Relaxed structures: Pnma Ir2Si(001) on R-3m KHoS2(0001)

4 cells of Ir2Si(001) on 6 of KHoS2(0001), with [010] along [11-20]; the film is strained by +0.6% and −1.3% in the plane and +0.8% along its normal. The learned potential PET-MAD placed the film on the substrate, for up to three pairs of terminations. DFT then relaxed up to 6 Å on each side of the interface, with the rest of the substrate held and the rest of the film rigid, and the same atoms of each slab alone.

The interface (18 Ho, 64 Ir, 18 K, 36 S and 32 Si atoms), relaxed in r2SCAN+rVV10:
168
Lattice="-1.9998 3.4637 0 -17.998 -10.3911 0 0 0 51.2" pbc="T T F"
K -16.023 -6.943 6.801
K -10.023 -3.479 6.801
K -4.024 -0.015 6.801
S -17.996 -8.079 8.686
S -14.004 -8.084 8.651
S -11.996 -4.615 8.686
S -8.005 -4.621 8.651
S -5.997 -1.152 8.686
S -2.006 -1.157 8.651
Ho -13.985 -5.767 10.14
Ho -7.986 -2.303 10.14
Ho -1.986 1.16 10.14
Ho -16.019 -9.248 10.182
Ho -10.02 -5.784 10.182
Ho -4.02 -2.32 10.182
S -15.984 -6.918 11.661
S -12.014 -6.935 11.662
S -9.985 -3.454 11.661
S -6.015 -3.471 11.662
S -3.986 0.01 11.661
S -0.015 -0.007 11.662
K -17.998 -8.082 13.796
K -13.998 -8.082 13.796
K -11.999 -4.618 13.796
K -7.999 -4.618 13.796
K -5.999 -1.155 13.796
K -2 -1.155 13.796
S -15.998 -9.237 15.957
S -13.998 -5.773 15.957
S -9.999 -5.773 15.957
S -7.999 -2.309 15.957
S -4 -2.309 15.957
S -2 1.155 15.957
Ho -15.998 -6.927 17.432
Ho -11.999 -6.927 17.432
Ho -9.999 -3.464 17.432
Ho -5.999 -3.464 17.432
Ho -4 0 17.432
Ho 0 0 17.432
S -17.998 -8.082 18.907
S -13.998 -8.082 18.907
S -11.999 -4.618 18.907
S -7.999 -4.618 18.907
S -5.999 -1.155 18.907
S -2 -1.155 18.907
K -15.998 -9.237 21.068
K -13.998 -5.773 21.068
K -9.999 -5.773 21.068
K -7.999 -2.309 21.068
K -4 -2.309 21.068
K -2 1.155 21.068
S -17.989 -10.382 23.188
S -16.011 -6.93 23.182
S -11.985 -6.915 23.18
S -10.004 -3.462 23.201
S -6.006 -3.464 23.185
S -4.014 -0.005 23.185
Ho -18.016 -8.087 24.707
Ho -13.985 -8.069 24.658
Ho -12.019 -4.625 24.701
Ho -7.991 -4.609 24.692
Ho -6.033 -1.169 24.693
Ho -1.988 -1.144 24.66
S -15.994 -9.227 26.12
S -14.005 -5.771 26.089
S -10.01 -5.773 26.133
S -8.009 -2.311 26.137
S -4.013 -2.312 26.098
S -2.011 1.152 26.106
K -4.019 -0.003 28.019
K -15.965 -6.897 28.064
K -10.035 -3.473 28.107
Ir -10.616 -6.106 30.62
Ir -6.093 -3.494 30.595
Ir -1.578 -0.888 30.625
Si -17.517 -10.09 30.727
Ir -15.122 -8.708 30.677
Si -13.051 -7.512 30.755
Si -8.555 -4.916 30.812
Si -4.04 -2.31 30.788
Ir -13.009 -5.178 31.347
Ir -17.504 -7.774 31.359
Ir -8.503 -2.577 31.358
Ir -3.996 0.025 31.368
Ir -10.698 -3.844 32.142
Ir -6.199 -1.246 32.134
Ir -1.697 1.353 32.142
Ir -15.193 -6.439 32.157
Si -15.188 -8.745 33.019
Si -10.702 -6.155 32.974
Si -6.208 -3.56 32.956
Si -1.702 -0.958 32.977
Ir -17.278 -9.952 33.202
Ir -12.776 -7.353 33.211
Ir -8.283 -4.758 33.22
Ir -3.785 -2.161 33.211
Ir -16.816 -7.375 34.294
Ir -12.308 -4.773 34.29
Ir -7.806 -2.173 34.287
Ir -3.313 0.421 34.291
Si -18.896 -8.577 34.469
Si -14.388 -5.974 34.476
Si -9.892 -3.378 34.479
Si -5.397 -0.783 34.475
Ir -14.401 -8.29 35.3
Ir -9.903 -5.693 35.294
Ir -5.403 -3.095 35.288
Ir -0.902 -0.497 35.288
Ir -16.646 -9.586 36.019
Ir -12.146 -6.988 36.019
Ir -7.647 -4.391 36.019
Ir -3.147 -1.793 36.019
Si -16.639 -7.279 36.792
Si -12.139 -4.682 36.792
Si -7.64 -2.084 36.792
Si -3.14 0.514 36.792
Ir -14.577 -6.081 36.987
Ir -10.077 -3.484 36.987
Ir -5.578 -0.886 36.987
Ir -1.078 1.712 36.987
Ir -15.022 -8.652 38.139
Ir -10.522 -6.054 38.139
Ir -6.023 -3.456 38.139
Ir -1.523 -0.859 38.139
Si -17.459 -10.053 38.333
Si -12.96 -7.455 38.333
Si -8.46 -4.857 38.333
Si -3.961 -2.259 38.333
Ir -17.45 -7.747 39.109
Ir -12.95 -5.149 39.109
Ir -8.451 -2.551 39.109
Ir -3.951 0.046 39.109
Ir -15.192 -6.443 39.829
Ir -10.693 -3.845 39.829
Ir -6.193 -1.247 39.829
Ir -1.694 1.35 39.829
Si -15.194 -8.752 40.627
Si -10.695 -6.154 40.627
Si -6.195 -3.556 40.627
Si -1.696 -0.959 40.627
Ir -17.274 -9.953 40.844
Ir -12.774 -7.355 40.844
Ir -8.275 -4.757 40.844
Ir -3.775 -2.159 40.844
Ir -16.811 -7.375 41.903
Ir -12.311 -4.778 41.903
Ir -7.812 -2.18 41.903
Ir -3.312 0.418 41.903
Si -18.903 -8.585 42.126
Si -14.404 -5.987 42.126
Si -9.904 -3.39 42.126
Si -5.405 -0.792 42.126
Ir -14.424 -8.309 42.982
Ir -9.925 -5.711 42.982
Ir -5.425 -3.113 42.982
Ir -0.925 -0.515 42.982
Ir -16.617 -9.576 43.714
Ir -12.117 -6.978 43.714
Ir -7.618 -4.381 43.714
Ir -3.118 -1.783 43.714
Si -16.534 -7.219 44.33
Si -12.035 -4.621 44.33
Si -7.535 -2.023 44.33
Si -3.036 0.574 44.33
Ir -18.954 -8.617 44.475
Ir -14.454 -6.019 44.475
Ir -9.955 -3.421 44.475
Ir -5.455 -0.824 44.475

The strained slab of Pnma Ir2Si(001) alone (64 Ir and 32 Si atoms), relaxed in r2SCAN+rVV10:
96
Lattice="-1.9998 3.4637 0 -17.998 -10.3911 0 0 0 26.88" pbc="T T F"
Ir -15.07 -8.672 6.504
Ir -10.57 -6.074 6.504
Ir -6.071 -3.476 6.504
Ir -1.571 -0.878 6.504
Si -17.502 -10.075 6.631
Si -13.002 -7.478 6.631
Si -8.503 -4.88 6.631
Si -4.003 -2.282 6.631
Ir -17.48 -7.754 7.259
Ir -12.98 -5.156 7.259
Ir -8.48 -2.558 7.259
Ir -3.981 0.04 7.259
Ir -15.176 -6.424 8.024
Ir -10.677 -3.826 8.024
Ir -6.178 -1.229 8.024
Ir -1.678 1.369 8.024
Si -15.188 -8.739 8.852
Si -10.688 -6.142 8.852
Si -6.189 -3.544 8.852
Si -1.689 -0.946 8.852
Ir -17.269 -9.941 9.088
Ir -12.77 -7.344 9.088
Ir -8.27 -4.746 9.088
Ir -3.771 -2.148 9.088
Ir -16.799 -7.36 10.164
Ir -12.3 -4.763 10.164
Ir -7.8 -2.165 10.164
Ir -3.3 0.433 10.164
Si -18.881 -8.563 10.356
Si -14.382 -5.965 10.356
Si -9.882 -3.367 10.356
Si -5.383 -0.77 10.356
Ir -14.392 -8.28 11.17
Ir -9.892 -5.682 11.17
Ir -5.393 -3.084 11.17
Ir -0.893 -0.486 11.17
Ir -16.636 -9.575 11.897
Ir -12.136 -6.977 11.897
Ir -7.637 -4.38 11.897
Ir -3.137 -1.782 11.897
Si -16.628 -7.269 12.671
Si -12.129 -4.671 12.671
Si -7.629 -2.073 12.671
Si -3.13 0.525 12.671
Ir -14.567 -6.071 12.866
Ir -10.067 -3.473 12.866
Ir -5.568 -0.875 12.866
Ir -1.068 1.723 12.866
Ir -15.011 -8.641 14.018
Ir -10.512 -6.043 14.018
Ir -6.012 -3.445 14.018
Ir -1.513 -0.848 14.018
Si -17.449 -10.042 14.212
Si -12.949 -7.444 14.212
Si -8.45 -4.846 14.212
Si -3.95 -2.248 14.212
Ir -17.439 -7.736 14.988
Ir -12.94 -5.138 14.988
Ir -8.44 -2.54 14.988
Ir -3.941 0.057 14.988
Ir -15.182 -6.432 15.708
Ir -10.682 -3.834 15.708
Ir -6.183 -1.236 15.708
Ir -1.683 1.361 15.708
Si -15.184 -8.741 16.506
Si -10.685 -6.143 16.506
Si -6.185 -3.545 16.506
Si -1.686 -0.948 16.506
Ir -17.264 -9.942 16.723
Ir -12.764 -7.344 16.723
Ir -8.265 -4.746 16.723
Ir -3.765 -2.148 16.723
Ir -16.8 -7.365 17.781
Ir -12.301 -4.767 17.781
Ir -7.801 -2.169 17.781
Ir -3.302 0.429 17.781
Si -18.893 -8.574 18.005
Si -14.393 -5.977 18.005
Si -9.894 -3.379 18.005
Si -5.394 -0.781 18.005
Ir -14.414 -8.298 18.861
Ir -9.914 -5.7 18.861
Ir -5.415 -3.102 18.861
Ir -0.915 -0.504 18.861
Ir -16.606 -9.565 19.593
Ir -12.107 -6.968 19.593
Ir -7.607 -4.37 19.593
Ir -3.108 -1.772 19.593
Si -16.524 -7.208 20.209
Si -12.025 -4.61 20.209
Si -7.525 -2.012 20.209
Si -3.026 0.585 20.209
Ir -18.944 -8.606 20.354
Ir -14.444 -6.008 20.354
Ir -9.944 -3.41 20.354
Ir -5.445 -0.813 20.354
